Relaxed structures from a DFT study of the gas-phase oxygen transfer RuOF4 + CO → RuF4 + CO2

They can include metastable forms and fragments. Learned potentials proposed many of the starting structures.

The products' complex (1 C, 4 F, 2 O and 1 Ru atoms, singlet), relaxed in ωB97X-D3(BJ):
8
pbc="F F F"
Ru -0.732 -0.035 0.765
F 0.474 -0.511 2.027
F -0.455 1.538 -0.111
F -1.656 -1.323 -0.11
F -2.087 0.54 1.894
O 0.951 -0.697 -0.664
C 1.482 -0.055 -1.491
O 2.022 0.543 -2.311
